Relaxed structures from a DFT study of Mo on Al's site in GaAl3P4 (P-43m)

They can include metastable forms and reference structures, such as a clean host or a free molecule. Learned potentials proposed many of the starting structures, and made any amorphous part.

A periodic cell (Al17Ga6MoP24, charge +3), relaxed in r2SCAN:
48
Lattice="-5.4726 -5.4726 5.4726 -5.4726 5.4726 5.4726 -5.4726 0 -10.9453" pbc="T T T"
P -6.795 1.395 -6.862
Al -8.176 -2.668 -5.51
Ga -5.373 -0.057 -5.412
Al -8.243 2.804 -5.436
P -9.634 -4.07 -4.079
P -12.284 -1.376 -4.088
P -6.833 -1.369 -4.101
P -9.567 1.371 -4.109
Al -8.162 0.037 -2.78
Mo -10.949 -2.718 -2.731
Al -2.737 -0.02 -2.738
Al -10.946 2.741 -2.738
Al -5.476 2.734 -2.713
P -9.609 -1.372 -1.377
P -4.1 -1.369 -1.369
P -12.327 1.377 -1.363
P -6.839 1.356 -1.359
P -9.57 4.079 -1.368
Al -8.163 -2.788 0.031
Ga -5.474 -0.019 -0.009
Al -8.19 2.721 0.012
Ga -11.012 0.059 0.063
P -9.575 -4.088 1.383
P -12.324 -1.359 1.389
P -6.842 -1.366 1.361
P -9.555 1.357 1.37
P -4.122 1.371 1.372
P -6.846 4.104 1.367
Al -5.471 -2.74 2.713
Al -8.21 -0.028 2.737
Al -2.763 -0.024 2.662
Al -10.919 2.729 2.739
Al -5.502 2.726 2.732
Al -13.656 -0.021 2.81
P -6.847 -4.087 4.088
P -9.577 -1.368 4.111
P -4.098 -1.361 4.087
P -12.296 1.373 4.101
P -6.866 1.356 4.105
P -4.12 4.101 4.101
Al -8.258 -2.789 5.44
Ga -5.408 0.057 5.408
Ga -5.572 5.418 5.408
Ga -10.946 -0.019 5.477
Al -8.232 2.72 5.462
P -9.583 1.354 6.833
P -6.848 4.079 6.837
Al -8.26 0.038 8.255

A periodic cell (Al17Ga6MoP24, charge +1, atomic moments summing to 1.7 μB), relaxed in r2SCAN:
48
Lattice="-5.4726 -5.4726 5.4726 -5.4726 5.4726 5.4726 -5.4726 0 -10.9453" pbc="T T T"
P -6.853 1.351 -6.825
Al -8.197 -2.705 -5.491
Al -8.225 2.766 -5.453
Ga -5.436 -0.024 -5.448
P -9.574 -4.115 -4.114
P -6.842 -1.37 -4.1
P -9.576 1.374 -4.106
Al -8.187 0.025 -2.759
Mo -10.951 -2.73 -2.732
Al -2.738 -0.008 -2.737
Al -10.948 2.74 -2.736
Al -5.472 2.733 -2.728
P -9.569 -1.351 -1.354
P -4.102 -1.373 -1.37
P -12.32 1.375 -1.365
P -6.84 1.366 -1.363
P -9.574 4.09 -1.365
Al -8.189 -2.763 0.019
Ga -10.974 0.028 0.029
Ga -5.472 -0.012 -0.006
Al -8.203 2.73 0.005
P -9.575 -4.102 1.377
P -12.316 -1.365 1.379
P -6.843 -1.367 1.368
P -9.57 1.367 1.374
P -4.114 1.366 1.366
P -6.844 4.101 1.37
Al -5.475 -2.74 2.727
Al -8.209 -0.009 2.736
Al -2.749 -0.014 2.701
Al -10.939 2.734 2.74
Al -5.481 2.734 2.732
Al -13.671 -0.013 2.771
P -6.847 -4.101 4.094
P -9.575 -1.368 4.103
P -4.105 -1.366 4.094
P -12.306 1.367 4.107
P -6.849 1.367 4.1
P -4.108 4.103 4.101
Ga -5.445 0.026 5.442
Ga -5.512 5.452 5.447
Al -8.231 -2.763 5.454
Ga -10.947 -0.013 5.475
Al -8.216 2.729 5.467
P -6.853 -1.351 6.827
P -9.582 1.366 6.834
P -6.845 4.091 6.836
Al -8.234 0.025 8.231

A periodic cell (Al17Ga6MoP24, charge -1), relaxed in r2SCAN:
48
Lattice="-5.4726 -5.4726 5.4726 -5.4726 5.4726 5.4726 -5.4726 0 -10.9453" pbc="T T T"
P -6.854 1.36 -6.852
Al -8.222 -2.75 -5.485
Ga -5.502 -0.019 -5.482
Al -8.218 2.721 -5.48
P -9.586 -4.112 -4.11
P -6.862 -1.385 -4.098
P -9.588 1.368 -4.109
P -4.112 1.355 -4.115
Al -5.479 2.726 -2.754
Mo -10.957 -2.744 -2.747
Al -5.496 -2.748 -2.735
Al -8.225 -0.001 -2.739
Al -2.748 -0.003 -2.746
Al -10.958 2.726 -2.747
P -9.591 -1.383 -1.385
P -4.113 -1.382 -1.38
P -12.323 1.368 -1.379
P -6.846 1.367 -1.376
P -9.587 4.089 -1.379
Al -8.225 -2.738 -0.006
Ga -10.944 -0.006 -0.012
Ga -5.48 -0.012 -0.009
Al -8.223 2.73 -0.012
P -12.319 -1.381 1.359
P -6.853 -1.376 1.367
P -9.587 1.374 1.373
P -4.11 1.354 1.353
P -6.853 4.092 1.361
Al -5.488 -2.746 2.735
Al -13.693 -0.017 2.717
Al -8.22 -0.003 2.727
Al -2.746 -0.016 2.739
Al -5.474 2.726 2.718
P -6.856 -4.118 4.094
P -9.586 -1.378 4.086
P -4.12 -1.381 4.095
P -12.33 1.352 4.105
P -6.851 1.371 4.084
P -4.107 4.087 4.079
Al -8.215 -2.74 5.46
Ga -10.955 -0.012 5.462
Ga -5.492 -0.008 5.468
Al -8.216 2.728 5.466
Ga -5.465 5.455 5.462
P -6.853 -1.382 6.839
P -9.594 1.369 6.831
P -6.855 4.091 6.832
Al -8.215 0.001 8.193

A periodic cell (Al17Ga6MoP24, charge -1, atomic moments summing to 1.4 μB), relaxed in r2SCAN:
48
Lattice="-5.4726 -5.4726 5.4726 -5.4726 5.4726 5.4726 -5.4726 0 -10.9453" pbc="T T T"
P -9.588 -1.385 -6.824
P -6.911 1.361 -6.819
Al -8.183 -2.737 -5.479
Ga -5.491 -0.001 -5.484
Al -8.239 2.736 -5.466
P -9.52 -4.099 -4.12
P -12.332 -1.38 -4.074
P -6.832 -1.377 -4.095
P -9.587 1.365 -4.091
Mo -10.952 -2.786 -2.728
Al -5.469 -2.736 -2.731
Al -8.197 0.003 -2.744
Al -2.738 0.011 -2.736
Al -10.949 2.734 -2.736
P -9.553 -1.377 -1.401
P -4.1 -1.365 -1.368
P -12.306 1.364 -1.38
P -6.837 1.385 -1.373
P -9.57 4.109 -1.38
Al -8.203 -2.735 -0.016
Ga -16.402 0.004 0.011
Ga -10.919 -0.012 -0.02
Ga -5.482 0 -0.005
Al -8.214 2.746 -0.007
P -9.569 -4.102 1.356
P -12.307 -1.379 1.351
P -6.849 -1.367 1.373
P -1.379 -1.361 1.38
P -9.572 1.382 1.375
P -4.119 1.362 1.368
P -6.847 4.109 1.368
Al -10.939 -2.734 2.722
Al -5.483 -2.736 2.749
Al -13.659 -0.007 2.722
Al -8.209 0.012 2.737
Al -5.479 2.739 2.733
Al -2.767 -0.01 2.75
P -6.855 -4.1 4.116
P -9.572 -1.368 4.097
P -12.302 1.361 4.106
P -6.846 1.381 4.098
P -4.115 4.098 4.095
Al -8.218 -2.733 5.489
Ga -10.937 -0.001 5.475
Ga -5.496 -0.012 5.489
Al -8.204 2.745 5.48
P -9.582 1.383 6.845
Al -8.219 0.001 8.213

A periodic cell (Al17Ga6MoP24, charge -3, atomic moments summing to 0.7 μB), relaxed in r2SCAN:
48
Lattice="-5.4726 -5.4726 5.4726 -5.4726 5.4726 5.4726 -5.4726 0 -10.9453" pbc="T T T"
P -6.839 -1.35 -9.571
Al -8.208 0.016 -8.186
P -9.563 -1.382 -6.835
P -6.867 1.384 -6.829
Al -8.193 -2.767 -5.475
Ga -5.52 0.013 -5.471
Al -8.222 2.705 -5.471
P -9.559 -4.068 -4.11
P -6.85 -1.395 -4.08
P -9.594 1.352 -4.096
Al -13.658 -0.024 -2.758
Mo -10.954 -2.755 -2.729
Al -5.479 -2.742 -2.723
Al -8.235 -0.023 -2.722
Al -2.74 0.008 -2.735
Al -10.946 2.723 -2.737
P -6.841 -4.105 -1.355
P -9.564 -1.415 -1.374
P -4.109 -1.361 -1.364
P -12.298 1.35 -1.381
P -6.851 1.384 -1.377
P -9.584 4.122 -1.373
Al -8.213 -2.724 0.004
Ga -16.369 0.014 0.003
Ga -10.909 -0.033 -0.017
Ga -5.488 0.009 0.004
Al -8.222 2.755 -0.013
P -9.574 -4.105 1.37
P -12.331 -1.377 1.362
P -6.839 -1.365 1.395
P -9.572 1.392 1.379
P -4.106 1.37 1.356
P -6.842 4.111 1.367
Al -10.956 -2.73 2.717
Al -13.692 0.023 2.712
Al -8.209 0.022 2.74
Al -5.469 2.737 2.726
Al -5.469 -2.731 2.755
P -6.847 -4.107 4.102
P -9.585 -1.366 4.08
P -6.844 1.394 4.095
P -4.094 4.081 4.085
Al -8.204 -2.722 5.465
Ga -10.937 0.007 5.467
Ga -5.505 -0.038 5.485
Al -8.199 2.757 5.482
P -6.85 -1.414 6.843
P -9.573 1.384 6.845

A periodic cell (Al17Ga6MoP24, charge -3, atomic moments summing to 2.7 μB), relaxed in r2SCAN:
48
Lattice="-5.4726 -5.4726 5.4726 -5.4726 5.4726 5.4726 -5.4726 0 -10.9453" pbc="T T T"
Al -8.195 -0.003 -8.183
P -6.861 1.33 -6.816
Al -8.236 -2.765 -5.453
Ga -5.534 -0.03 -5.46
Al -8.182 2.71 -5.497
P -9.558 -4.145 -4.136
P -6.88 -1.407 -4.051
P -9.574 1.384 -4.105
P -4.11 1.355 -4.109
Al -13.651 0.003 -2.763
Mo -10.946 -2.752 -2.734
Al -5.495 -2.74 -2.708
Al -8.239 0.006 -2.714
Al -2.741 0.009 -2.735
Al -10.946 2.722 -2.737
P -6.857 -4.116 -1.358
P -4.109 -1.362 -1.362
P -12.316 1.383 -1.37
P -6.831 1.39 -1.367
P -9.58 4.104 -1.368
P -9.558 -1.335 -1.343
Al -8.247 -2.723 -0.019
Ga -16.362 -0.032 -0.016
Ga -10.92 0.011 -0.007
Ga -5.48 0.005 0.008
Al -8.221 2.748 -0.005
P -12.306 -1.379 1.361
P -6.85 -1.367 1.384
P -9.576 1.408 1.405
P -4.091 1.358 1.36
P -6.844 4.111 1.368
Al -10.943 -2.731 2.718
Al -13.698 -0.002 2.709
Al -8.211 0.022 2.74
Al -5.458 2.733 2.712
Al -5.481 -2.73 2.755
P -6.841 -4.118 4.106
P -9.577 -1.369 4.092
P -4.112 -1.382 4.109
P -6.844 1.406 4.074
Al -8.173 -2.723 5.49
Ga -10.944 0.003 5.467
Ga -5.493 0.006 5.479
Al -8.202 2.748 5.48
P -6.856 -1.34 6.813
P -9.591 1.388 6.841
P -6.84 4.104 6.841
P -9.542 -1.406 9.522

A periodic cell (Al17Ga6MoP24, charge -2, atomic moments summing to 0.4 μB), relaxed in r2SCAN:
48
Lattice="-5.4726 -5.4726 5.4726 -5.4726 5.4726 5.4726 -5.4726 0 -10.9453" pbc="T T T"
P -6.906 1.359 -6.83
Al -8.204 -2.754 -5.483
Ga -5.514 -0.009 -5.492
Al -8.238 2.721 -5.481
P -9.547 -4.1 -4.127
P -12.314 -1.414 -4.068
P -6.853 -1.384 -4.097
P -9.599 1.358 -4.103
P -4.109 1.361 -4.122
Mo -10.962 -2.811 -2.735
Al -5.486 -2.744 -2.739
Al -8.235 -0.016 -2.737
Al -2.749 0.005 -2.746
Al -10.958 2.72 -2.746
P -9.591 -1.412 -1.424
P -4.114 -1.374 -1.375
P -12.312 1.356 -1.388
P -6.851 1.379 -1.385
P -9.584 4.105 -1.388
Al -8.226 -2.726 -0.024
Ga -16.399 -0.005 -0.001
Ga -10.918 -0.034 -0.039
Ga -5.49 0.004 -0.01
Al -8.227 2.741 -0.018
P -12.319 -1.387 1.342
P -6.857 -1.373 1.367
P -1.385 -1.367 1.371
P -9.584 1.379 1.368
P -4.118 1.358 1.357
P -6.853 4.102 1.357
Al -10.951 -2.739 2.713
Al -5.491 -2.743 2.739
Al -13.68 -0.012 2.699
Al -8.217 0.015 2.727
Al -5.482 2.728 2.721
Al -2.766 -0.015 2.754
P -6.864 -4.111 4.101
P -9.58 -1.374 4.083
P -4.122 -1.393 4.112
P -12.321 1.355 4.101
P -6.851 1.377 4.089
P -4.116 4.089 4.078
Al -8.212 -2.725 5.48
Ga -10.947 0.001 5.462
Ga -5.513 -0.036 5.493
Al -8.21 2.74 5.471
P -9.587 1.378 6.837
Al -8.202 -0.017 8.187

A periodic cell (Al17Ga6MoP24, charge -2, atomic moments summing to 1.9 μB), relaxed in r2SCAN:
48
Lattice="-5.4726 -5.4726 5.4726 -5.4726 5.4726 5.4726 -5.4726 0 -10.9453" pbc="T T T"
Al -8.209 0.013 -8.204
P -9.564 -1.386 -6.851
P -6.885 1.37 -6.811
Al -8.199 -2.771 -5.492
Ga -5.528 -0.003 -5.47
Al -8.239 2.705 -5.472
P -9.559 -4.082 -4.135
P -6.861 -1.411 -4.087
P -9.606 1.341 -4.102
P -4.116 1.357 -4.107
Al -5.503 2.732 -2.766
Mo -10.971 -2.743 -2.741
Al -5.488 -2.749 -2.725
Al -8.243 -0.039 -2.737
Al -2.749 -0.001 -2.744
Al -10.957 2.719 -2.746
P -4.117 -1.369 -1.37
P -12.303 1.338 -1.39
P -6.864 1.367 -1.386
P -9.595 4.11 -1.377
P -9.549 -1.413 -1.346
Al -8.213 -2.742 0.012
Ga -16.382 0.005 -0.014
Ga -10.922 -0.039 -0.01
Ga -5.497 -0.001 -0.007
Al -8.23 2.743 -0.019
P -4.114 1.359 1.345
P -12.347 -1.38 1.358
P -6.839 -1.373 1.389
P -1.374 -1.361 1.36
P -9.582 1.386 1.375
P -6.853 4.105 1.355
Al -5.467 -2.741 2.745
Al -13.707 0.016 2.715
Al -8.219 0.011 2.729
Al -5.479 2.731 2.711
P -6.852 -4.115 4.088
P -9.603 -1.376 4.064
P -12.323 1.356 4.113
P -6.856 1.39 4.078
P -4.106 4.071 4.072
Al -8.227 -2.741 5.44
Ga -10.943 -0.006 5.46
Ga -5.505 -0.033 5.453
Al -8.209 2.744 5.473
P -6.883 -1.401 6.781
P -9.577 1.366 6.837
Al -8.194 -0.038 8.186

A periodic cell (Al17Ga6MoP24, atomic moments summing to 0.8 μB), relaxed in r2SCAN:
48
Lattice="-5.4726 -5.4726 5.4726 -5.4726 5.4726 5.4726 -5.4726 0 -10.9453" pbc="T T T"
P -6.843 1.354 -6.838
Al -8.209 -2.723 -5.476
Ga -5.472 -0.02 -5.463
Al -8.213 2.749 -5.469
P -9.582 -4.116 -4.103
P -6.847 -1.377 -4.089
P -9.573 1.376 -4.108
P -4.108 1.366 -4.099
Mo -10.948 -2.732 -2.733
Al -5.476 -2.739 -2.727
Al -8.202 0.016 -2.747
Al -2.737 0.003 -2.736
Al -10.947 2.735 -2.737
Al -5.473 2.736 -2.734
P -9.579 -1.358 -1.363
P -4.104 -1.37 -1.371
P -12.321 1.379 -1.363
P -6.84 1.37 -1.364
P -9.576 4.092 -1.367
Al -8.209 -2.751 0.008
Ga -10.949 0.018 0.014
Ga -5.474 -0.009 -0.004
Al -8.208 2.737 0.003
P -12.313 -1.368 1.371
P -6.849 -1.369 1.369
P -9.575 1.38 1.38
P -4.108 1.364 1.362
P -6.843 4.104 1.371
Al -5.474 -2.736 2.733
Al -8.21 0.002 2.736
Al -2.745 -0.011 2.722
Al -5.473 2.733 2.727
Al -13.677 -0.012 2.751
P -6.84 -4.105 4.099
P -9.57 -1.369 4.102
P -4.108 -1.369 4.102
P -12.313 1.363 4.111
P -6.847 1.379 4.094
P -4.102 4.095 4.089
Al -8.212 -2.751 5.465
Ga -10.945 -0.009 5.473
Ga -5.471 0.017 5.457
Al -8.212 2.736 5.471
Ga -5.475 5.454 5.461
P -6.841 -1.359 6.837
P -9.58 1.369 6.836
P -6.845 4.095 6.84
Al -8.217 0.015 8.219

A periodic cell (Al17Ga6MoP24, atomic moments summing to 2.3 μB), relaxed in r2SCAN:
48
Lattice="-5.4726 -5.4726 5.4726 -5.4726 5.4726 5.4726 -5.4726 0 -10.9453" pbc="T T T"
P -6.946 1.357 -6.797
Al -8.159 -2.722 -5.5
Ga -10.95 -0.011 -5.461
Ga -5.455 0.011 -5.487
Al -8.263 2.75 -5.444
P -9.487 -4.104 -4.141
P -6.818 -1.36 -4.115
P -9.594 1.359 -4.083
Al -8.176 0.013 -2.755
Mo -10.952 -2.794 -2.727
Al -2.738 0.002 -2.737
Al -10.949 2.741 -2.736
P -9.53 -1.367 -1.391
P -4.098 -1.372 -1.371
P -12.3 1.359 -1.387
P -6.832 1.381 -1.373
P -9.565 4.113 -1.385
Al -8.179 -2.744 -0.006
Ga -10.94 -0.011 -0.015
Ga -5.479 -0.007 -0.008
Ga -0.021 0.014 0.014
Al -8.209 2.741 -0.009
P -9.56 -4.097 1.357
P -12.304 -1.383 1.354
P -6.843 -1.365 1.374
P -1.384 -1.359 1.383
P -9.567 1.367 1.36
P -4.131 1.364 1.372
P -6.848 4.103 1.371
Al -10.934 -2.738 2.726
Al -5.488 -2.74 2.745
Al -13.641 -0.008 2.734
Al -8.21 0.004 2.736
Al -2.783 -0.013 2.738
Al -10.933 2.736 2.728
Al -5.487 2.738 2.745
P -6.862 -4.096 4.116
P -9.577 -1.366 4.097
P -4.118 -1.388 4.119
P -12.29 1.364 4.102
P -6.85 1.367 4.112
P -4.13 4.114 4.116
Al -8.241 -2.743 5.48
Ga -10.939 -0.008 5.478
Al -8.21 2.74 5.481
P -9.588 1.379 6.846
P -6.885 -1.368 6.861
Al -8.241 0.012 8.225

A periodic cell (Al17Ga6MoP24, charge +2, atomic moments summing to 0.9 μB), relaxed in r2SCAN:
48
Lattice="-5.4726 -5.4726 5.4726 -5.4726 5.4726 5.4726 -5.4726 0 -10.9453" pbc="T T T"
P -6.797 1.344 -6.85
Al -8.186 -2.692 -5.496
Al -8.228 2.779 -5.457
Ga -5.402 -0.046 -5.44
P -9.627 -4.123 -4.099
P -12.28 -1.355 -4.105
P -6.828 -1.379 -4.104
P -9.564 1.364 -4.116
Al -8.166 0.023 -2.778
Mo -10.947 -2.731 -2.736
Al -2.734 -0.011 -2.741
Al -10.946 2.733 -2.741
Al -5.471 2.729 -2.723
P -9.605 -1.354 -1.375
P -4.097 -1.371 -1.374
P -12.326 1.366 -1.362
P -6.839 1.356 -1.366
P -9.567 4.077 -1.375
Al -8.177 -2.783 0.017
Ga -10.984 0.036 0.044
Ga -5.47 -0.018 -0.012
Al -8.194 2.723 0.005
P -9.573 -4.099 1.376
P -12.316 -1.368 1.378
P -6.845 -1.369 1.355
P -9.562 1.361 1.37
P -4.12 1.365 1.367
P -6.843 4.101 1.365
Al -5.473 -2.744 2.712
Al -8.208 -0.018 2.732
Al -2.76 -0.024 2.678
Al -10.923 2.728 2.739
Al -5.491 2.73 2.727
Al -13.656 -0.02 2.787
P -6.845 -4.095 4.089
P -9.572 -1.37 4.107
P -4.102 -1.373 4.089
P -12.296 1.366 4.099
P -6.85 1.359 4.095
P -4.113 4.096 4.098
Al -8.241 -2.781 5.448
Ga -5.428 0.036 5.419
Ga -5.542 5.43 5.427
Ga -10.944 -0.018 5.475
Al -8.219 2.722 5.456
P -9.576 1.358 6.828
P -6.848 4.08 6.836
Al -8.248 0.023 8.239

A periodic cell (Al35Ga12MoP48, charge +1, atomic moments summing to 1.6 μB), relaxed in r2SCAN:
96
Lattice="5.4726 10.9453 5.4726 5.4726 5.4726 -10.9453 -5.4726 10.9453 -5.4726" pbc="T T T"
Al 2.754 16.406 -13.654
P 1.369 15.043 -12.313
P 4.098 23.26 -12.314
Al 2.744 13.682 -10.938
Ga 0.031 16.402 -10.918
Ga 5.476 16.424 -10.94
Al 2.752 19.138 -10.927
P 4.119 9.577 -9.571
P 1.374 12.311 -9.577
P -1.37 15.049 -9.577
P 4.104 15.056 -9.576
P 1.373 17.794 -9.563
P 4.103 20.526 -9.577
Mo 5.479 8.192 -8.203
Al 2.727 10.962 -8.182
Al 0.006 13.687 -8.203
Al 5.474 13.696 -8.208
Al 2.744 16.419 -8.2
Al 5.474 19.154 -8.208
Al 2.737 21.886 -8.204
Al 5.473 24.619 -8.209
P 4.097 6.836 -6.828
P 1.362 9.583 -6.843
P 6.833 9.588 -6.838
P -1.377 12.318 -6.845
P 4.1 12.332 -6.843
P 1.369 15.057 -6.84
P 6.842 15.056 -6.841
P 4.101 17.799 -6.84
P 1.369 20.526 -6.84
P 6.846 20.525 -6.838
P 4.1 23.264 -6.843
Al -2.737 8.209 -5.471
Al 2.718 8.242 -5.453
Ga -0.002 10.956 -5.469
Al -2.719 13.716 -5.491
Al 2.734 13.695 -5.465
Al 8.201 13.681 -5.479
Ga 0.003 16.429 -5.474
Ga 5.468 16.422 -5.477
Ga 10.913 16.401 -5.498
Al 8.196 19.135 -5.485
Al 2.733 19.158 -5.468
Ga 5.47 21.891 -5.474
Ga 5.44 10.975 -5.449
P 1.368 6.845 -4.108
P -1.371 9.583 -4.106
P 4.104 9.582 -4.094
P -4.098 12.309 -4.116
P 1.372 12.319 -4.105
P 6.847 12.316 -4.1
P 9.577 15.042 -4.106
P -1.362 15.054 -4.104
P 4.107 15.058 -4.103
P 1.371 17.79 -4.1
P 6.835 17.796 -4.102
P 4.103 20.527 -4.105
Al 8.193 16.404 -2.764
Al 2.743 5.482 -2.741
Al 0.004 8.22 -2.735
Al 5.474 8.214 -2.725
Al 2.734 10.954 -2.729
Al 0.01 13.687 -2.737
Al 5.469 13.686 -2.737
Al 2.736 16.418 -2.734
Al -0.005 19.154 -2.743
Al 5.463 19.16 -2.735
Al 2.732 21.889 -2.74
P 1.368 4.111 -1.38
P -1.372 6.841 -1.373
P 4.098 6.849 -1.369
P 1.368 9.585 -1.367
P -1.364 12.325 -1.372
P 4.105 12.32 -1.37
P 1.369 15.054 -1.368
P 6.845 15.056 -1.371
P 4.1 17.793 -1.371
P 1.365 20.522 -1.367
Ga 0.033 5.501 -0.021
Al 2.741 8.222 -0.001
Ga 5.474 10.949 -0.001
Al 2.738 13.686 -0.003
Al 8.207 13.681 -0.002
Ga 0.001 16.418 0
Ga 5.468 16.422 -0.004
P 1.372 6.857 1.37
P 4.105 9.585 1.369
P 1.372 12.324 1.367
P 6.844 12.318 1.37
P 4.103 15.054 1.366
P 1.371 17.79 1.369
Al 2.75 5.489 2.711
Al 2.729 10.946 2.728
Al 5.473 13.686 2.724
Al 2.735 16.413 2.732
P 4.099 12.324 4.09

A periodic cell (Al35Ga12MoP48, charge -1), relaxed in r2SCAN:
96
Lattice="5.4726 10.9453 5.4726 5.4726 5.4726 -10.9453 -5.4726 10.9453 -5.4726" pbc="T T T"
P 1.357 17.802 -15.03
Al 0.003 13.691 -13.679
P 1.37 15.052 -12.311
P 4.095 17.791 -12.317
Al 2.743 8.214 -10.946
Ga 0.003 10.947 -10.945
Ga 5.463 10.943 -10.949
Al -2.735 13.683 -10.94
Al 2.734 13.683 -10.95
Ga -0.021 16.421 -10.949
Al 2.729 19.164 -10.944
P 4.108 9.569 -9.574
P 1.369 12.319 -9.576
P -1.375 15.045 -9.565
P 4.103 15.051 -9.576
P 1.369 17.787 -9.574
P 6.841 17.786 -9.573
P 4.107 20.526 -9.575
Al 2.75 5.468 -8.193
Al 0.013 8.207 -8.208
Mo 5.471 8.221 -8.21
Al -2.728 10.942 -8.21
Al 2.741 10.942 -8.215
Al 8.203 10.94 -8.202
Al -0.001 13.678 -8.209
Al 5.472 13.677 -8.209
Al 2.732 16.419 -8.212
Al 5.473 19.159 -8.209
Al 2.738 21.893 -8.208
P 4.119 6.856 -6.855
P 1.376 9.574 -6.841
P 6.833 9.57 -6.846
P -1.363 12.312 -6.846
P 4.101 12.317 -6.842
P 1.37 15.048 -6.843
P 6.841 15.049 -6.842
P 4.104 17.787 -6.846
P 1.368 20.522 -6.843
P 6.84 20.523 -6.845
P 4.104 23.265 -6.843
Ga 0 5.475 -5.465
Al -2.731 8.211 -5.472
Al 2.744 8.193 -5.472
Ga -5.451 10.945 -5.465
Ga 0.007 10.94 -5.479
Ga 5.486 10.943 -5.468
Al -2.744 13.668 -5.472
Al 2.738 13.677 -5.476
Al 8.214 13.686 -5.467
Ga -0.004 16.413 -5.473
Ga 5.479 16.422 -5.466
Al 2.739 19.153 -5.474
P 1.367 6.841 -4.092
P -1.363 9.579 -4.108
P 4.1 9.577 -4.102
P 1.371 12.316 -4.101
P 6.846 12.327 -4.093
P -1.373 15.049 -4.107
P 4.103 15.048 -4.104
P 9.578 15.049 -4.106
P 1.371 17.787 -4.107
P 6.852 17.784 -4.1
P 4.109 20.517 -4.105
Al 0.001 2.734 -2.729
Al -2.735 5.472 -2.734
Al 2.73 5.464 -2.731
Al -0.003 8.209 -2.739
Al 5.471 8.207 -2.742
Al -2.745 10.945 -2.749
Al 2.735 10.937 -2.738
Al -0.008 13.68 -2.739
Al 5.475 13.685 -2.73
Al 2.737 16.416 -2.737
Al 0.005 19.153 -2.738
P 1.368 4.103 -1.37
P 4.1 6.844 -1.372
P -1.373 6.851 -1.378
P 1.365 9.577 -1.368
P 4.097 12.317 -1.372
P 1.367 15.048 -1.371
P 6.836 15.048 -1.362
P -1.369 17.795 -1.374
P 4.103 17.789 -1.372
P 1.379 20.515 -1.381
Al 2.731 8.205 0.001
Ga -0.006 10.95 -0.005
Ga 5.471 10.947 0.001
Al 2.734 13.681 0.003
Ga -0.001 16.424 -0.001
P 1.37 6.844 1.368
P 4.104 9.574 1.366
P 6.843 12.314 1.372
P 4.103 15.046 1.371
P 1.371 17.791 1.371
Al 2.742 10.945 2.74
P 4.104 12.311 4.101

A periodic cell (Al35Ga12MoP48, atomic moments summing to 0.8 μB), relaxed in r2SCAN:
96
Lattice="5.4726 10.9453 5.4726 5.4726 5.4726 -10.9453 -5.4726 10.9453 -5.4726" pbc="T T T"
P 1.358 17.797 -15.049
Al 0.002 13.683 -13.681
Al 2.734 16.414 -13.678
P 1.369 15.051 -12.311
P 4.095 17.792 -12.32
P 4.092 23.26 -12.318
Ga 0.004 10.946 -10.943
Al -2.732 13.676 -10.944
Al 2.738 13.681 -10.949
Ga -0.006 16.405 -10.93
Ga 5.468 16.423 -10.947
Al 2.736 19.151 -10.942
P 4.125 9.569 -9.569
P 1.381 12.309 -9.571
P -1.375 15.036 -9.563
P 4.102 15.05 -9.578
P 1.37 17.789 -9.577
P 4.102 20.524 -9.577
P 6.84 23.256 -9.573
Mo 5.471 8.195 -8.204
Al 2.742 10.943 -8.196
Al 0.001 13.674 -8.204
Al 5.473 13.685 -8.209
Al 2.734 16.417 -8.211
Al 5.474 19.154 -8.209
Al 2.733 21.888 -8.208
P 4.113 6.844 -6.834
P 1.367 9.574 -6.845
P 6.824 9.575 -6.849
P -1.373 12.31 -6.843
P 4.103 12.321 -6.841
P 1.369 15.048 -6.844
P 6.841 15.051 -6.84
P 4.101 17.789 -6.846
P 1.367 20.519 -6.842
P 6.846 20.523 -6.842
P 4.105 23.258 -6.846
Ga 0.003 5.477 -5.472
Al 2.732 8.22 -5.466
Ga 0.001 10.944 -5.474
Ga 5.473 10.955 -5.461
Al -2.733 13.693 -5.48
Al 2.736 13.683 -5.472
Al 8.207 13.684 -5.469
Ga -0.003 16.414 -5.476
Ga 5.474 16.424 -5.47
Al 8.21 19.148 -5.476
Al 2.736 19.152 -5.471
P 1.372 6.845 -4.099
P -1.375 9.58 -4.109
P 4.104 9.577 -4.101
P 1.372 12.313 -4.103
P 6.843 12.325 -4.094
P -1.37 15.046 -4.102
P 9.579 15.048 -4.107
P 4.104 15.051 -4.105
P 1.37 17.781 -4.108
P 6.85 17.789 -4.099
P 4.106 20.522 -4.105
Al -2.732 5.469 -2.738
Al 2.736 5.468 -2.734
Al 0 8.218 -2.741
Al 5.472 8.206 -2.736
Al 2.736 10.941 -2.735
Al 0.002 13.679 -2.737
Al 5.474 13.689 -2.731
Al 2.737 16.415 -2.736
Al 8.213 16.411 -2.74
Al -0.002 19.145 -2.744
Al 5.473 19.152 -2.738
Al 2.734 21.885 -2.738
P 1.366 4.105 -1.373
P -1.369 6.85 -1.381
P 4.098 6.843 -1.371
P 1.366 9.581 -1.367
P 4.101 12.318 -1.373
P 1.369 15.047 -1.369
P 6.847 15.051 -1.364
P 4.102 17.79 -1.371
P 1.37 20.507 -1.381
Ga 0.001 5.483 -0.012
Al 2.734 8.21 -0.001
Ga 5.472 10.946 -0.001
Al 2.737 13.68 0.002
Ga -0.003 16.419 -0.004
Al 2.733 19.15 0.001
Ga 0.006 21.88 -0.01
P 1.368 6.847 1.368
P 4.104 9.575 1.366
P 1.37 12.313 1.371
P 6.843 12.314 1.369
P 4.108 15.048 1.367
Al 2.734 5.472 2.725
Al 2.739 10.942 2.737
Al 5.474 13.679 2.736
P 4.103 12.315 4.101
